Relaxed structures: I4/mcm Zr2Ni(211) on Fm-3m KBr(100)

2 cells of Zr2Ni(211) on 4 of KBr(100), with [11-3] along [011]; the film is strained by +1.9% and −2.5% in the plane and +0.9% along its normal. The learned potential PET-MAD placed the film on the substrate, for up to three pairs of terminations. DFT then relaxed up to 6 Å on each side of the interface, with the rest of the substrate held and the rest of the film rigid, and the same atoms of each slab alone.

The interface (24 Br, 24 K, 20 Ni and 40 Zr atoms), relaxed in r2SCAN+rVV10:
108
Lattice="-9.2563 0 0 -4.6282 -9.2563 0 0 0 44.8" pbc="T T F"
K -11.569 -6.943 7.286
K -6.941 -6.943 7.286
Br -9.256 -4.63 7.269
Br -4.628 -4.63 7.269
K -6.941 -2.314 7.286
K -2.313 -2.314 7.286
Br -9.256 -0.002 7.269
Br -4.628 -0.002 7.269
K -13.873 -9.248 10.54
K -9.245 -9.248 10.54
K -9.245 -4.62 10.54
K -4.617 -4.62 10.54
Br -11.575 -6.943 10.55
Br -6.947 -6.943 10.55
Br -6.947 -2.315 10.55
Br -2.319 -2.315 10.55
K -11.57 -6.942 13.821
K -6.942 -6.942 13.821
Br -9.256 -4.628 13.821
Br -4.628 -4.628 13.821
K -6.942 -2.314 13.821
K -2.314 -2.314 13.821
Br -4.628 0 13.821
Br 0 0 13.821
Br -11.57 -6.942 17.093
Br -6.942 -6.942 17.093
K -9.256 -4.628 17.093
K -4.628 -4.628 17.093
Br -6.942 -2.314 17.093
Br -2.314 -2.314 17.093
K -4.628 0 17.093
K 0 0 17.093
Br -4.669 -4.685 20.312
K -6.935 -2.34 20.336
K -11.59 -6.963 20.373
K -6.946 -7.011 20.376
Br -9.241 -4.67 20.4
K -2.35 -2.378 20.381
Br -9.27 -0.061 20.352
Br -4.638 -0.018 20.358
K -4.901 -4.783 23.532
Br -6.865 -2.311 23.614
K -9.129 -0.192 23.581
K -4.628 -0.028 23.624
Br -11.691 -6.872 23.668
K -9.276 -4.668 23.672
Br -2.522 -2.587 23.683
Br -6.825 -7.272 23.773
Ni -10.456 -8.563 26.473
Zr -5.793 -7.738 26.549
Ni -8.07 -3.95 26.465
Zr -3.163 -3.156 26.49
Zr -11.996 -6.465 26.613
Zr -6.45 -1.897 26.715
Zr -8.811 -6.437 27.002
Zr -9.578 -1.758 27.032
Ni -12.767 -8.945 27.363
Zr -5.642 -5.004 27.38
Ni -10.434 -4.409 27.37
Zr -3.395 -0.396 27.442
Ni -3.347 -4.713 28.715
Ni -1.083 -0.021 28.783
Zr -10.361 -8.587 28.961
Zr -7.998 -3.936 28.977
Zr -4.902 -2.529 29.328
Zr -4.134 -7.18 29.389
Zr -7.258 -7.12 29.365
Zr -1.797 -2.573 29.462
Zr -10.317 -5.747 29.788
Zr -7.989 -1.119 29.804
Ni -5.647 -5.017 30.074
Ni -3.364 -0.392 30.083
Ni -7.964 -5.38 31.337
Ni -5.649 -0.764 31.32
Zr -3.317 -4.665 31.529
Zr -1.003 -0.037 31.529
Zr -11.812 -7.88 31.924
Zr -9.498 -3.252 31.924
Zr -8.704 -7.881 31.975
Zr -6.39 -3.253 31.975
Zr -5.633 -6.463 32.37
Zr -3.319 -1.835 32.37
Ni -10.256 -5.743 32.586
Ni -7.942 -1.115 32.586
Ni -3.275 -6.101 33.849
Ni -0.961 -1.473 33.849
Zr -7.909 -5.369 34.103
Zr -5.595 -0.741 34.103
Zr -7.103 -8.569 34.468
Zr -4.788 -3.941 34.468
Zr -13.269 -8.611 34.584
Zr -10.955 -3.983 34.584
Zr -10.2 -7.168 34.97
Zr -7.886 -2.54 34.97
Ni -5.56 -6.425 35.157
Ni -3.246 -1.796 35.157
Ni -7.769 -6.742 36.5
Ni -5.455 -2.114 36.5
Zr -3.231 -6.061 36.598
Zr -0.917 -1.433 36.598
Zr -9.423 -4.648 37.006
Zr -6.248 -4.641 36.994
Zr -7.109 -0.019 37.006
Zr -3.934 -0.012 36.994
Zr -5.597 -7.877 37.339
Zr -3.283 -3.248 37.339
Ni -10.107 -7.185 37.526
Ni -7.793 -2.557 37.526

The strained slab of I4/mcm Zr2Ni(211) alone (20 Ni and 40 Zr atoms), relaxed in r2SCAN+rVV10:
60
Lattice="-9.2563 0 0 -4.6282 -9.2563 0 0 0 25.6" pbc="T T F"
Ni -10.405 -8.549 7.237
Ni -8.092 -3.921 7.237
Zr -5.656 -7.815 7.468
Zr -3.344 -3.186 7.467
Zr -11.906 -6.433 7.747
Zr -9.592 -1.806 7.747
Zr -8.764 -6.459 7.762
Zr -6.45 -1.831 7.762
Zr -5.672 -5.04 8.224
Zr -3.358 -0.412 8.224
Ni -12.736 -8.979 8.256
Ni -10.422 -4.351 8.256
Ni -3.364 -4.689 9.607
Ni -1.05 -0.061 9.607
Zr -10.32 -8.579 9.776
Zr -8.006 -3.951 9.776
Zr -7.236 -7.135 10.193
Zr -4.922 -2.507 10.193
Zr -4.122 -7.186 10.291
Zr -1.808 -2.558 10.291
Zr -10.297 -5.755 10.64
Zr -7.983 -1.127 10.639
Ni -5.66 -5.006 10.924
Ni -3.346 -0.378 10.924
Ni -7.956 -5.375 12.178
Ni -5.642 -0.746 12.178
Zr -3.303 -4.657 12.378
Zr -0.989 -0.029 12.378
Zr -11.798 -7.872 12.773
Zr -8.69 -7.873 12.824
Zr -9.484 -3.244 12.773
Zr -6.376 -3.245 12.824
Zr -5.619 -6.455 13.219
Zr -3.304 -1.827 13.219
Ni -10.242 -5.735 13.435
Ni -7.928 -1.107 13.435
Ni -3.261 -6.093 14.698
Ni -0.947 -1.465 14.698
Zr -7.895 -5.361 14.952
Zr -5.581 -0.733 14.952
Zr -7.088 -8.561 15.317
Zr -4.774 -3.933 15.317
Zr -13.255 -8.604 15.433
Zr -10.941 -3.975 15.433
Zr -10.185 -7.16 15.819
Zr -7.871 -2.532 15.819
Ni -5.545 -6.417 16.006
Ni -3.231 -1.789 16.006
Ni -7.755 -6.734 17.349
Ni -5.441 -2.106 17.349
Zr -3.217 -6.053 17.447
Zr -0.903 -1.425 17.447
Zr -6.234 -4.633 17.843
Zr -3.92 -0.005 17.843
Zr -9.409 -4.64 17.855
Zr -7.095 -0.011 17.855
Zr -5.583 -7.869 18.188
Zr -3.269 -3.241 18.188
Ni -10.092 -7.177 18.375
Ni -7.778 -2.549 18.375

The interface (24 Br, 24 K, 20 Ni and 40 Zr atoms), relaxed in r2SCAN+rVV10:
108
Lattice="-9.2563 0 0 -4.6282 -9.2563 0 0 0 44.8" pbc="T T F"
K -11.569 -6.943 6.823
K -6.941 -6.943 6.823
Br -9.256 -4.63 6.807
Br -4.628 -4.63 6.807
K -6.941 -2.314 6.823
K -2.313 -2.314 6.823
Br -9.256 -0.002 6.807
Br -4.628 -0.002 6.807
K -13.873 -9.248 10.077
K -9.245 -9.248 10.077
Br -11.575 -6.943 10.088
Br -6.947 -6.943 10.088
K -9.245 -4.62 10.077
K -4.617 -4.62 10.077
Br -6.947 -2.315 10.088
Br -2.319 -2.315 10.088
K -11.57 -6.942 13.358
K -6.942 -6.942 13.358
Br -9.256 -4.628 13.358
Br -4.628 -4.628 13.358
K -6.942 -2.314 13.358
K -2.314 -2.314 13.358
Br -4.628 0 13.358
Br 0 0 13.358
Br -11.57 -6.942 16.631
Br -6.942 -6.942 16.631
K -9.256 -4.628 16.631
K -4.628 -4.628 16.631
Br -6.942 -2.314 16.631
Br -2.314 -2.314 16.631
K -4.628 0 16.631
K 0 0 16.631
K -2.352 -2.333 19.829
Br -0.01 -0.004 19.834
K -11.567 -6.914 19.93
K -6.957 -6.939 19.928
Br -9.228 -4.597 19.883
Br -4.671 -4.635 19.892
Br -9.256 -9.235 19.982
K -6.918 -2.278 19.96
Br -2.388 -2.442 23.012
K -0.103 -0.078 22.986
K -9.191 -4.543 23.12
Br -11.585 -6.888 23.215
K -4.715 -4.596 23.174
K -9.21 -9.079 23.369
Br -6.881 -6.873 23.353
Br -6.938 -2.12 23.522
Zr -2.401 -2.97 25.879
Zr -4.661 -7.63 26.108
Zr -10.973 -6.324 26.153
Zr -7.771 -6.089 26.327
Zr -8.568 -1.819 26.305
Zr -5.443 -1.693 26.329
Ni -9.533 -4.241 26.744
Zr -2.341 -0.283 26.843
Ni -11.776 -8.873 26.875
Zr -4.637 -4.865 26.896
Ni -2.379 -4.584 28.133
Ni -4.709 -9.228 28.161
Zr -9.366 -8.425 28.239
Zr -7.029 -3.801 28.349
Zr -6.273 -6.976 28.724
Zr -12.376 -7.074 28.831
Zr -10.08 -2.471 28.832
Zr -3.93 -2.348 28.754
Zr -9.31 -5.649 29.151
Zr -6.99 -1.029 29.18
Ni -4.669 -4.891 29.495
Ni -2.376 -0.242 29.454
Ni -6.966 -5.276 30.724
Ni -4.651 -0.628 30.71
Zr -4.651 -9.164 30.89
Zr -2.315 -4.546 30.89
Zr -10.807 -7.777 31.31
Zr -8.493 -3.149 31.31
Zr -7.699 -7.779 31.361
Zr -5.385 -3.151 31.361
Zr -4.628 -6.361 31.757
Zr -2.314 -1.732 31.757
Ni -9.251 -5.641 31.973
Ni -6.937 -1.012 31.973
Ni -11.528 -5.985 33.213
Ni -9.214 -1.357 33.213
Zr -6.889 -5.273 33.508
Zr -4.574 -0.645 33.508
Zr -12.26 -8.496 33.926
Zr -6.115 -8.455 33.872
Zr -9.946 -3.868 33.926
Zr -3.801 -3.827 33.872
Zr -9.16 -7.095 34.327
Zr -6.846 -2.467 34.327
Ni -4.562 -6.321 34.591
Ni -2.248 -1.693 34.591
Ni -6.802 -6.677 35.931
Zr -11.466 -5.962 35.909
Ni -4.488 -2.048 35.931
Zr -9.152 -1.334 35.909
Zr -10.808 -9.155 36.434
Zr -7.608 -9.175 36.407
Zr -8.494 -4.527 36.434
Zr -5.294 -4.547 36.407
Zr -4.489 -7.744 36.788
Zr -2.175 -3.116 36.788
Ni -9.117 -7.083 36.961
Ni -6.803 -2.455 36.961
Ni -11.338 -7.218 37.997
Ni -9.023 -2.59 37.997

The strained slab of I4/mcm Zr2Ni(211) alone (20 Ni and 40 Zr atoms), relaxed in r2SCAN+rVV10:
60
Lattice="-9.2563 0 0 -4.6282 -9.2563 0 0 0 25.6" pbc="T T F"
Zr -4.656 -7.697 6.833
Zr -2.345 -3.068 6.832
Zr -10.881 -6.411 7.129
Zr -8.565 -1.787 7.13
Zr -7.745 -6.022 7.184
Zr -5.43 -1.397 7.183
Zr -4.646 -4.886 7.577
Zr -2.332 -0.259 7.577
Ni -11.793 -8.826 7.665
Ni -9.48 -4.198 7.664
Ni -4.705 -9.194 8.934
Ni -2.391 -4.565 8.935
Zr -9.274 -8.37 9.153
Zr -6.959 -3.742 9.154
Zr -6.236 -6.936 9.517
Zr -3.922 -2.308 9.518
Zr -12.384 -7.04 9.656
Zr -10.07 -2.412 9.656
Zr -9.292 -5.597 9.992
Zr -6.978 -0.97 9.992
Ni -4.652 -4.838 10.259
Ni -2.338 -0.209 10.258
Ni -6.937 -5.205 11.534
Ni -4.623 -0.577 11.534
Zr -4.621 -9.095 11.7
Zr -2.307 -4.467 11.7
Zr -10.782 -7.712 12.118
Zr -8.467 -3.084 12.118
Zr -7.674 -7.713 12.169
Zr -5.36 -3.085 12.169
Zr -4.602 -6.295 12.564
Zr -2.288 -1.667 12.564
Ni -9.226 -5.575 12.78
Ni -6.911 -0.947 12.78
Ni -11.502 -5.92 14.02
Ni -9.188 -1.292 14.02
Zr -6.863 -5.208 14.315
Zr -4.549 -0.58 14.315
Zr -12.235 -8.431 14.733
Zr -6.089 -8.39 14.68
Zr -9.921 -3.803 14.733
Zr -3.775 -3.761 14.68
Zr -9.134 -7.029 15.135
Zr -6.82 -2.401 15.135
Ni -4.536 -6.256 15.398
Ni -2.222 -1.628 15.398
Ni -6.777 -6.611 16.738
Zr -11.44 -5.896 16.716
Ni -4.463 -1.983 16.738
Zr -9.126 -1.268 16.716
Zr -10.783 -9.09 17.241
Zr -7.583 -9.11 17.214
Zr -8.469 -4.462 17.241
Zr -5.269 -4.482 17.214
Zr -4.464 -7.679 17.596
Zr -2.15 -3.051 17.596
Ni -9.092 -7.018 17.768
Ni -6.778 -2.389 17.768
Ni -11.312 -7.153 18.805
Ni -8.998 -2.525 18.805

The interface (24 Br, 24 K, 20 Ni and 40 Zr atoms), relaxed in r2SCAN+rVV10:
108
Lattice="-9.2563 0 0 -4.6282 -9.2563 0 0 0 44.8" pbc="T T F"
K -11.569 -6.943 7.172
K -6.941 -6.943 7.172
Br -9.256 -4.63 7.155
Br -4.628 -4.63 7.155
K -6.941 -2.314 7.172
K -2.313 -2.314 7.172
Br -9.256 -0.002 7.155
Br -4.628 -0.002 7.155
K -13.873 -9.248 10.426
K -9.245 -9.248 10.426
Br -11.575 -6.943 10.437
Br -6.947 -6.943 10.437
K -9.245 -4.62 10.426
K -4.617 -4.62 10.426
Br -6.947 -2.315 10.437
Br -2.319 -2.315 10.437
K -11.57 -6.942 13.707
K -6.942 -6.942 13.707
Br -9.256 -4.628 13.707
Br -4.628 -4.628 13.707
K -6.942 -2.314 13.707
K -2.314 -2.314 13.707
Br -4.628 0 13.707
Br 0 0 13.707
Br -11.57 -6.942 16.979
Br -6.942 -6.942 16.979
K -9.256 -4.628 16.979
K -4.628 -4.628 16.979
Br -6.942 -2.314 16.979
Br -2.314 -2.314 16.979
K -4.628 0 16.979
K 0 0 16.979
K -2.347 -2.318 20.117
K -6.961 -6.946 20.218
Br -9.279 -4.632 20.225
Br -9.257 -0.006 20.242
K -11.596 -6.936 20.311
Br -4.653 -4.628 20.332
K -6.963 -2.322 20.341
Br -4.67 -0.006 20.343
Br -2.321 -2.49 23.227
Br -6.958 -6.885 23.408
K -9.233 -4.692 23.471
K -0.227 -0.066 23.483
K -4.43 -0.077 23.714
Br -11.449 -7.043 23.813
K -4.761 -4.543 23.775
Br -7.131 -2.223 23.85
Ni -3.802 -7.339 25.618
Ni -1.545 -2.715 25.564
Ni -5.904 -7.617 26.628
Zr -8.196 -2.367 26.63
Ni -3.662 -2.996 26.722
Zr -10.584 -6.989 26.771
Zr -7.443 -5.526 27.184
Zr -1.918 -0.904 27.242
Zr -4.267 -5.504 27.346
Zr -5.112 -0.886 27.308
Zr -12.847 -8.796 27.719
Ni -8.258 -8.03 27.661
Zr -10.5 -4.141 27.674
Ni -5.959 -3.42 27.703
Ni -10.5 -8.393 29.04
Ni -8.184 -3.763 28.993
Zr -5.885 -7.64 29.305
Zr -3.534 -3.014 29.339
Zr -12.023 -6.255 29.729
Zr -8.905 -6.28 29.737
Zr -9.71 -1.623 29.713
Zr -6.599 -1.667 29.765
Zr -5.867 -4.829 30.127
Zr -3.531 -0.199 30.133
Ni -12.763 -8.767 30.412
Ni -10.438 -4.131 30.404
Ni -5.795 -9.123 31.642
Ni -3.48 -4.495 31.642
Zr -10.423 -8.4 31.86
Zr -8.109 -3.772 31.86
Zr -7.347 -6.987 32.255
Zr -4.24 -6.989 32.306
Zr -5.033 -2.359 32.255
Zr -1.925 -2.36 32.306
Zr -10.405 -5.563 32.73
Zr -8.091 -0.935 32.73
Ni -5.764 -4.859 32.91
Ni -3.45 -0.231 32.91
Ni -8.044 -5.204 34.166
Ni -5.729 -0.576 34.166
Zr -5.756 -9.091 34.443
Zr -3.441 -4.463 34.443
Zr -11.864 -7.657 34.792
Zr -9.55 -3.029 34.792
Zr -8.749 -7.751 34.938
Zr -6.435 -3.123 34.938
Zr -5.755 -6.303 35.307
Zr -3.441 -1.674 35.307
Ni -10.28 -5.497 35.485
Ni -7.966 -0.868 35.485
Ni -3.192 -5.824 36.768
Ni -0.878 -1.196 36.768
Zr -8.014 -5.145 36.873
Zr -5.7 -0.517 36.873
Zr -7.229 -8.626 37.286
Zr -13.333 -8.219 37.307
Zr -4.915 -3.998 37.286
Zr -11.019 -3.59 37.307
Zr -10.316 -6.974 37.635
Zr -8.002 -2.346 37.635

The strained slab of I4/mcm Zr2Ni(211) alone (20 Ni and 40 Zr atoms), relaxed in r2SCAN+rVV10:
60
Lattice="-9.2563 0 0 -4.6282 -9.2563 0 0 0 25.6" pbc="T T F"
Ni -13.003 -7.541 6.849
Ni -10.689 -2.913 6.849
Ni -5.945 -7.585 7.84
Ni -3.631 -2.957 7.84
Zr -10.581 -6.924 8.022
Zr -8.267 -2.296 8.022
Zr -7.434 -5.467 8.345
Zr -5.119 -0.839 8.345
Zr -4.239 -5.52 8.38
Zr -1.924 -0.892 8.38
Zr -12.833 -8.766 8.934
Ni -8.243 -8.005 8.861
Zr -10.519 -4.138 8.934
Ni -5.929 -3.377 8.861
Ni -10.471 -8.386 10.206
Ni -8.157 -3.758 10.206
Zr -5.886 -7.606 10.465
Zr -3.572 -2.978 10.465
Zr -8.906 -6.264 10.914
Zr -12.051 -6.222 10.894
Zr -9.737 -1.594 10.894
Zr -6.591 -1.636 10.914
Zr -5.84 -4.8 11.28
Zr -3.526 -0.172 11.28
Ni -12.758 -8.739 11.602
Ni -10.444 -4.111 11.602
Ni -5.788 -9.097 12.81
Ni -3.474 -4.469 12.81
Zr -10.417 -8.375 13.028
Zr -8.103 -3.746 13.028
Zr -7.341 -6.961 13.424
Zr -5.027 -2.333 13.424
Zr -4.234 -6.963 13.475
Zr -1.919 -2.334 13.475
Zr -10.399 -5.537 13.898
Zr -8.085 -0.909 13.898
Ni -5.758 -4.833 14.079
Ni -3.444 -0.205 14.079
Ni -8.037 -5.178 15.335
Ni -5.723 -0.55 15.335
Zr -5.75 -9.065 15.612
Zr -3.435 -4.437 15.612
Zr -11.858 -7.631 15.961
Zr -9.544 -3.003 15.961
Zr -8.743 -7.725 16.106
Zr -6.429 -3.097 16.106
Zr -5.749 -6.277 16.476
Zr -3.435 -1.648 16.476
Ni -10.274 -5.471 16.653
Ni -7.96 -0.843 16.653
Ni -3.186 -5.798 17.936
Ni -0.872 -1.17 17.936
Zr -8.008 -5.119 18.041
Zr -5.694 -0.491 18.041
Zr -7.223 -8.6 18.454
Zr -13.327 -8.193 18.475
Zr -4.909 -3.972 18.454
Zr -11.013 -3.564 18.475
Zr -10.31 -6.948 18.803
Zr -7.996 -2.32 18.803
